Relaxed surfaces of Cs2Pt13Cu10Na10 (C2/m)

Miller indices refer to the conventional cell with roughly a = 9.1 Å, b = 5.2 Å, c = 26.8 Å, beta = 90.2°. A slab's termination, or an adsorbate's site, needn't be the most stable one. Unless it was free, the lattice is the bulk crystal's, which may come from another functional.

A (001) slab (2 Cs, 10 Cu, 10 Na and 13 Pt atoms), relaxed in r2SCAN:
35
Lattice="5.1821 0 0 2.4907 4.5443 0 0 0 41.8561" pbc="T T F"
Cs 5.164 3.058 8.181
Pt 1.337 0.792 10.351
Pt 3.937 0.784 10.602
Pt 2.58 3.075 10.602
Na 5.173 3.063 11.988
Cu 2.57 1.522 12.62
Na 0.033 0.019 13.115
Pt 2.605 0.003 14.68
Pt 1.255 2.283 14.68
Cu 3.854 2.283 14.678
Na 0.026 0.015 16.2
Cu 5.167 3.06 16.768
Na 2.599 1.539 17.266
Cu 5.214 1.574 18.822
Cu 3.886 3.816 18.822
Pt 6.449 3.82 18.813
Na 2.688 1.592 20.408
Pt 0.167 0.099 20.928
Na 5.319 3.15 21.448
Pt 1.558 0.923 23.043
Cu 4.121 0.926 23.034
Cu 2.793 3.168 23.034
Na 5.408 3.203 24.59
Cu 2.84 1.682 25.088
Na 0.308 0.183 25.656
Pt 2.912 0.195 27.176
Pt 1.57 2.46 27.176
Cu 4.153 2.46 27.178
Na 0.301 0.179 28.741
Cu 5.437 3.22 29.236
Na 2.834 1.679 29.868
Pt 5.427 1.667 31.254
Pt 4.07 3.958 31.254
Pt 6.67 3.951 31.505
Cs 2.843 1.684 33.676

A (001) slab with Cs2 beyond the crystal's formula (4 Cs, 10 Cu, 10 Na and 13 Pt atoms), relaxed in r2SCAN:
37
Lattice="5.1821 0 0 2.4907 4.5443 0 0 0 47.4811" pbc="T T F"
Cs 2.572 1.523 5.87
Cs 5.483 3.248 10.924
Pt 1.666 0.987 13.154
Pt 4.265 0.977 13.417
Pt 2.907 3.27 13.417
Na 5.501 3.258 14.785
Cu 2.903 1.719 15.431
Na 0.366 0.217 15.924
Pt 2.938 0.2 17.489
Pt 1.587 2.48 17.489
Cu 4.186 2.479 17.488
Na 0.358 0.212 19.008
Cu 5.498 3.256 19.577
Na 2.931 1.736 20.074
Cu 5.547 1.771 21.633
Cu 4.219 4.013 21.633
Pt 6.782 4.017 21.624
Na 3.021 1.79 23.221
Pt 0.501 0.297 23.741
Na 5.654 3.348 24.26
Cu 4.456 1.125 25.848
Cu 3.128 3.367 25.848
Pt 1.893 1.121 25.857
Na 5.744 3.402 27.408
Cu 3.177 1.882 27.904
Na 0.645 0.382 28.473
Pt 3.247 0.394 29.992
Pt 1.906 2.658 29.992
Cu 4.489 2.658 29.993
Na 0.636 0.377 31.557
Cu 5.772 3.419 32.05
Na 3.174 1.88 32.696
Pt 5.768 1.868 34.065
Pt 4.41 4.161 34.065
Pt 7.009 4.151 34.327
Cs 3.192 1.89 36.557
Cs 6.103 3.614 41.611

A (001) slab with Cs2 beyond the crystal's formula (6 Cs, 20 Cu, 20 Na and 26 Pt atoms), relaxed in r2SCAN:
72
Lattice="5.1821 0 0 0.2007 9.0886 0 0 0 47.4811" pbc="T T F"
Cs 2.824 7.636 5.896
Cs 3.008 1.288 10.926
Cs 0.507 5.837 10.927
Pt 4.361 3.556 13.162
Pt 1.871 8.1 13.162
Pt 0.421 1.273 13.412
Pt 1.778 3.564 13.417
Pt 3.112 5.817 13.412
Pt 4.47 8.108 13.418
Na 3.014 1.285 14.79
Na 0.523 5.829 14.79
Cu 0.413 2.825 15.432
Cu 3.104 7.369 15.433
Na 3.059 4.328 15.926
Na 0.568 8.872 15.927
Cu 1.697 2.064 17.489
Pt 4.28 2.064 17.491
Pt 0.449 4.344 17.491
Pt 1.79 6.608 17.491
Cu 4.389 6.608 17.489
Pt 3.14 8.888 17.491
Na 3.051 4.331 19.01
Na 0.56 8.875 19.01
Cu 3.01 1.287 19.579
Cu 0.519 5.831 19.579
Na 0.442 2.807 20.076
Na 3.133 7.351 20.076
Cu 1.73 0.53 21.634
Pt 4.292 0.525 21.624
Cu 3.058 2.772 21.634
Pt 1.801 5.07 21.624
Cu 4.421 5.075 21.634
Cu 0.567 7.316 21.634
Na 0.531 2.754 23.221
Na 3.222 7.299 23.221
Pt 3.193 4.248 23.741
Pt 0.702 8.792 23.741
Na 3.163 1.196 24.26
Na 0.672 5.741 24.26
Cu 0.636 1.179 25.847
Cu 1.964 3.42 25.847
Cu 3.327 5.723 25.847
Cu 4.656 7.965 25.847
Pt 4.584 3.425 25.857
Pt 2.093 7.97 25.857
Na 3.252 1.144 27.405
Na 0.761 5.688 27.405
Cu 0.684 2.664 27.902
Cu 3.375 7.208 27.902
Na 3.334 4.164 28.471
Na 0.843 8.708 28.471
Cu 1.996 1.887 29.992
Pt 4.596 1.887 29.99
Pt 0.754 4.151 29.99
Pt 2.105 6.431 29.99
Cu 4.688 6.431 29.992
Pt 3.446 8.695 29.99
Na 3.326 4.167 31.555
Na 0.835 8.711 31.554
Cu 3.281 1.126 32.048
Cu 0.79 5.67 32.049
Na 0.68 2.666 32.691
Na 3.371 7.21 32.691
Pt 1.915 0.387 34.063
Pt 3.273 2.678 34.069
Pt 4.607 4.931 34.065
Pt 0.782 7.222 34.069
Pt 4.514 0.395 34.319
Pt 2.024 4.939 34.319
Cs 0.696 2.658 36.554
Cs 3.377 7.207 36.555
Cs 3.561 0.859 41.585

A (001) slab with Cs2Cu8Na6Pt7 beyond the crystal's formula (4 Cs, 18 Cu, 16 Na and 20 Pt atoms), relaxed in r2SCAN:
58
Lattice="5.1821 0 0 2.4907 4.5443 0 0 0 60.2927" pbc="T T F"
Cs 7.652 4.532 7.475
Cu 3.82 2.262 9.815
Pt 6.415 2.252 9.793
Pt 5.058 4.543 9.793
Na 7.663 4.539 11.235
Cu 5.15 3.05 11.857
Na 2.574 1.524 12.357
Cu 5.198 1.563 13.898
Cu 3.869 3.807 13.898
Pt 6.437 3.812 13.901
Na 2.682 1.588 15.496
Pt 0.168 0.099 16.01
Na 5.315 3.148 16.533
Pt 1.55 0.918 18.133
Cu 4.115 0.921 18.12
Cu 2.785 3.165 18.12
Na 5.401 3.199 19.68
Cu 2.834 1.678 20.177
Na 0.301 0.178 20.747
Pt 2.904 0.191 22.265
Pt 1.563 2.455 22.265
Cu 4.146 2.456 22.268
Na 0.295 0.175 23.831
Cu 5.433 3.218 24.327
Na 2.834 1.678 24.96
Pt 5.427 1.665 26.344
Pt 4.069 3.958 26.344
Pt 6.668 3.949 26.595
Cs 2.848 1.687 28.75
Cs 5.493 3.253 31.543
Pt 1.673 0.991 33.697
Pt 4.272 0.982 33.949
Pt 2.914 3.275 33.949
Na 5.507 3.262 35.333
Cu 2.908 1.722 35.966
Na 0.373 0.221 36.462
Pt 2.946 0.205 38.028
Pt 1.596 2.485 38.028
Cu 4.195 2.484 38.024
Na 0.368 0.218 39.546
Cu 5.507 3.262 40.116
Na 2.94 1.741 40.612
Cu 5.556 1.775 42.173
Cu 4.226 4.019 42.173
Pt 6.791 4.022 42.16
Na 3.026 1.792 43.76
Pt 0.5 0.296 44.283
Na 5.659 3.352 44.797
Pt 1.904 1.128 46.392
Cu 4.472 1.133 46.395
Cu 3.143 3.377 46.395
Na 5.767 3.416 47.936
Cu 3.191 1.89 48.435
Na 0.678 0.401 49.058
Pt 3.283 0.397 50.5
Pt 1.926 2.688 50.5
Cu 4.521 2.678 50.478
Cs 0.689 0.408 52.818

A (001) slab with Cs2Cu10Na10Pt5 beyond the crystal's formula (8 Cs, 40 Cu, 40 Na and 44 Pt atoms), relaxed in r2SCAN:
132
Lattice="5.1821 0 0 0.2007 9.0886 0 0 0 70.1447" pbc="T T F"
Cs 0.566 1.47 8.829
Cs 3.431 5.792 8.761
Pt 1.46 7.913 10.493
Pt 4.074 8.304 10.604
Na 2.673 1.439 12.017
Na 0.148 6.01 12.088
Cu 0.083 3.05 12.647
Cu 2.763 7.605 12.63
Na 0.224 9.06 13.086
Na 2.68 4.532 13.167
Pt 3.942 2.26 14.642
Cu 1.355 2.257 14.661
Pt 5.277 4.541 14.684
Pt 1.461 6.802 14.667
Cu 4.054 6.813 14.674
Pt 2.798 9.083 14.696
Na 2.707 4.529 16.215
Na 0.222 9.076 16.195
Cu 2.68 1.491 16.762
Cu 0.185 6.028 16.766
Na 0.107 3.002 17.269
Na 2.8 7.55 17.269
Cu 1.396 0.735 18.81
Pt 3.961 0.728 18.811
Cu 2.721 2.974 18.818
Pt 1.471 5.276 18.818
Cu 4.091 5.278 18.826
Cu 0.234 7.522 18.809
Na 0.201 2.952 20.408
Na 2.896 7.5 20.406
Pt 2.863 4.441 20.928
Pt 0.381 8.99 20.922
Na 2.836 1.394 21.443
Na 0.344 5.941 21.448
Cu 0.307 1.377 23.03
Cu 1.636 3.616 23.033
Pt 4.256 3.623 23.042
Cu 2.999 5.922 23.031
Pt 1.764 8.168 23.044
Cu 4.326 8.165 23.029
Na 2.923 1.342 24.589
Na 0.432 5.886 24.589
Cu 0.355 2.862 25.088
Cu 3.048 7.405 25.087
Na 3.005 4.363 25.655
Na 0.514 8.907 25.655
Cu 1.667 2.085 27.177
Pt 4.266 2.085 27.176
Pt 0.425 4.35 27.174
Pt 1.775 6.629 27.175
Cu 4.359 6.63 27.177
Pt 3.116 8.894 27.173
Na 2.999 4.366 28.738
Na 0.508 8.91 28.738
Cu 2.951 1.321 29.235
Cu 0.462 5.867 29.235
Na 0.35 2.865 29.866
Na 3.042 7.409 29.866
Pt 1.586 0.587 31.256
Pt 2.943 2.878 31.254
Pt 4.277 5.131 31.256
Pt 0.452 7.422 31.254
Pt 4.185 0.595 31.502
Pt 1.695 5.139 31.502
Cs 0.361 2.86 33.662
Cs 3.053 7.404 33.662
Cs 2.998 1.289 36.482
Cs 0.508 5.833 36.482
Pt 4.356 3.554 38.642
Pt 1.866 8.098 38.643
Pt 0.416 1.271 38.89
Pt 1.774 3.562 38.889
Pt 3.108 5.815 38.891
Pt 4.465 8.106 38.889
Na 3.009 1.284 40.279
Na 0.518 5.828 40.279
Cu 0.407 2.826 40.91
Cu 3.1 7.371 40.91
Na 3.052 4.326 41.407
Na 0.562 8.871 41.407
Cu 1.692 2.063 42.968
Pt 4.276 2.064 42.97
Pt 0.444 4.343 42.97
Pt 1.785 6.608 42.969
Cu 4.384 6.608 42.968
Pt 3.135 8.887 42.971
Na 3.046 4.33 44.49
Na 0.556 8.874 44.49
Cu 3.003 1.288 45.058
Cu 0.514 5.831 45.057
Na 0.437 2.807 45.555
Na 3.128 7.351 45.556
Cu 1.725 0.528 47.116
Pt 4.287 0.524 47.101
Cu 3.052 2.771 47.114
Pt 1.795 5.07 47.102
Cu 4.415 5.077 47.112
Cu 0.562 7.316 47.114
Na 0.525 2.752 48.697
Na 3.215 7.299 48.701
Pt 3.188 4.252 49.217
Pt 0.689 8.792 49.222
Na 3.155 1.193 49.738
Na 0.668 5.741 49.737
Cu 0.635 1.171 51.336
Cu 1.96 3.415 51.319
Pt 4.58 3.417 51.327
Cu 3.33 5.719 51.327
Pt 2.09 7.964 51.334
Cu 4.655 7.958 51.335
Na 3.251 1.143 52.876
Na 0.762 5.69 52.876
Cu 0.684 2.665 53.379
Cu 3.371 7.202 53.383
Na 3.344 4.164 53.93
Na 0.847 8.705 53.95
Pt 3.453 8.698 55.448
Cu 1.997 1.88 55.47
Pt 4.59 1.891 55.478
Pt 0.774 4.152 55.461
Pt 2.109 6.433 55.502
Cu 4.696 6.436 55.484
Na 3.371 4.161 56.978
Na 0.845 8.721 57.059
Cu 3.288 1.088 57.515
Cu 0.786 5.643 57.497
Na 0.72 2.683 58.057
Na 3.378 7.254 58.127
Pt 1.977 0.389 59.54
Pt 4.591 0.78 59.652
Cs 0.303 7.223 61.316
Cs 2.62 2.901 61.384

A (001) slab with Cs2Cu10Na10Pt5 beyond the crystal's formula (8 Cs, 40 Cu, 40 Na and 44 Pt atoms), relaxed in r2SCAN:
132
Lattice="5.1821 0 0 0.2007 9.0886 0 0 0 70.1447" pbc="T T F"
Cs 4.033 8.512 8.713
Cs 2.672 3.832 9.357
Pt 0.34 1.721 10.589
Pt 1.516 8.372 10.658
Na 2.819 1.38 12.025
Na 5.314 6.146 11.984
Cu 0.089 3.012 12.624
Cu 2.676 7.559 12.636
Na 0.028 0.032 13.128
Na 2.673 4.552 13.21
Pt 5.269 4.562 14.609
Cu 4.033 6.818 14.643
Pt 2.603 0 14.675
Cu 1.351 2.269 14.67
Pt 3.929 2.285 14.674
Pt 1.43 6.822 14.695
Na 2.695 4.543 16.215
Na 0.21 9.086 16.204
Cu 2.667 1.492 16.761
Cu 0.162 6.028 16.756
Na 0.095 3.017 17.255
Na 2.786 7.556 17.269
Cu 1.381 0.739 18.812
Pt 3.948 0.733 18.809
Cu 2.711 2.977 18.816
Pt 1.443 5.273 18.813
Cu 4.065 5.278 18.81
Cu 0.214 7.519 18.816
Na 0.184 2.958 20.402
Na 2.876 7.503 20.403
Pt 2.848 4.453 20.922
Pt 0.359 8.995 20.922
Na 2.817 1.399 21.441
Na 0.324 5.944 21.444
Cu 0.29 1.38 23.027
Cu 1.617 3.621 23.027
Pt 4.236 3.624 23.038
Cu 2.98 5.925 23.027
Pt 1.748 8.171 23.038
Cu 4.31 8.166 23.027
Na 2.905 1.344 24.586
Na 0.414 5.889 24.586
Cu 0.336 2.863 25.084
Cu 3.031 7.408 25.084
Na 2.988 4.364 25.651
Na 0.498 8.908 25.651
Cu 1.651 2.087 27.173
Pt 4.249 2.087 27.172
Pt 0.409 4.351 27.171
Pt 1.759 6.631 27.172
Cu 4.342 6.631 27.174
Pt 3.101 8.895 27.171
Na 2.982 4.368 28.735
Na 0.492 8.912 28.735
Cu 2.936 1.323 29.232
Cu 0.446 5.868 29.232
Na 0.336 2.866 29.863
Na 3.027 7.41 29.863
Pt 1.571 0.587 31.253
Pt 2.928 2.879 31.251
Pt 4.262 5.132 31.251
Pt 0.438 7.423 31.251
Pt 4.171 0.596 31.501
Pt 1.68 5.14 31.504
Cs 0.349 2.86 33.66
Cs 3.043 7.405 33.66
Cs 3.008 1.288 36.484
Cs 0.519 5.833 36.484
Pt 4.371 3.553 38.641
Pt 1.88 8.097 38.644
Pt 0.431 1.27 38.894
Pt 1.789 3.561 38.893
Pt 3.123 5.814 38.894
Pt 4.48 8.106 38.892
Na 3.024 1.283 40.281
Na 0.533 5.827 40.281
Cu 0.423 2.825 40.913
Cu 3.115 7.37 40.913
Na 3.069 4.325 41.41
Na 0.578 8.869 41.41
Cu 1.709 2.062 42.971
Pt 4.292 2.062 42.973
Pt 0.46 4.342 42.974
Pt 1.802 6.606 42.972
Cu 4.4 6.606 42.971
Pt 3.151 8.886 42.974
Na 3.063 4.329 44.493
Na 0.572 8.873 44.494
Cu 3.02 1.285 45.061
Cu 0.533 5.83 45.061
Na 0.454 2.804 45.559
Na 3.146 7.349 45.559
Cu 1.741 0.527 47.117
Pt 4.303 0.522 47.106
Cu 3.071 2.768 47.118
Pt 1.815 5.069 47.106
Cu 4.434 5.072 47.117
Cu 0.579 7.313 47.118
Na 0.545 2.749 48.701
Na 3.234 7.294 48.704
Pt 3.203 4.24 49.222
Pt 0.711 8.787 49.222
Na 3.175 1.19 49.742
Na 0.685 5.735 49.743
Cu 0.655 1.174 51.328
Cu 1.986 3.415 51.335
Pt 4.608 3.42 51.332
Cu 3.34 5.716 51.329
Pt 2.103 7.96 51.336
Cu 4.67 7.954 51.333
Na 3.265 1.137 52.876
Na 0.773 5.676 52.89
Cu 0.707 2.664 53.389
Cu 3.384 7.201 53.383
Na 3.356 4.15 53.93
Na 0.86 8.696 53.941
Pt 4.621 1.871 55.449
Cu 2.018 1.875 55.502
Pt 0.782 4.131 55.536
Pt 2.122 6.408 55.47
Cu 4.7 6.424 55.475
Pt 3.448 8.693 55.47
Na 3.378 4.141 56.935
Na 0.841 8.661 57.017
Cu 3.375 1.134 57.508
Cu 0.779 5.68 57.521
Na 3.232 7.312 58.12
Na 0.737 2.547 58.161
Pt 4.535 0.321 59.486
Pt 0.529 6.972 59.556
Cs 3.379 4.861 60.788
Cs 2.018 0.181 61.431
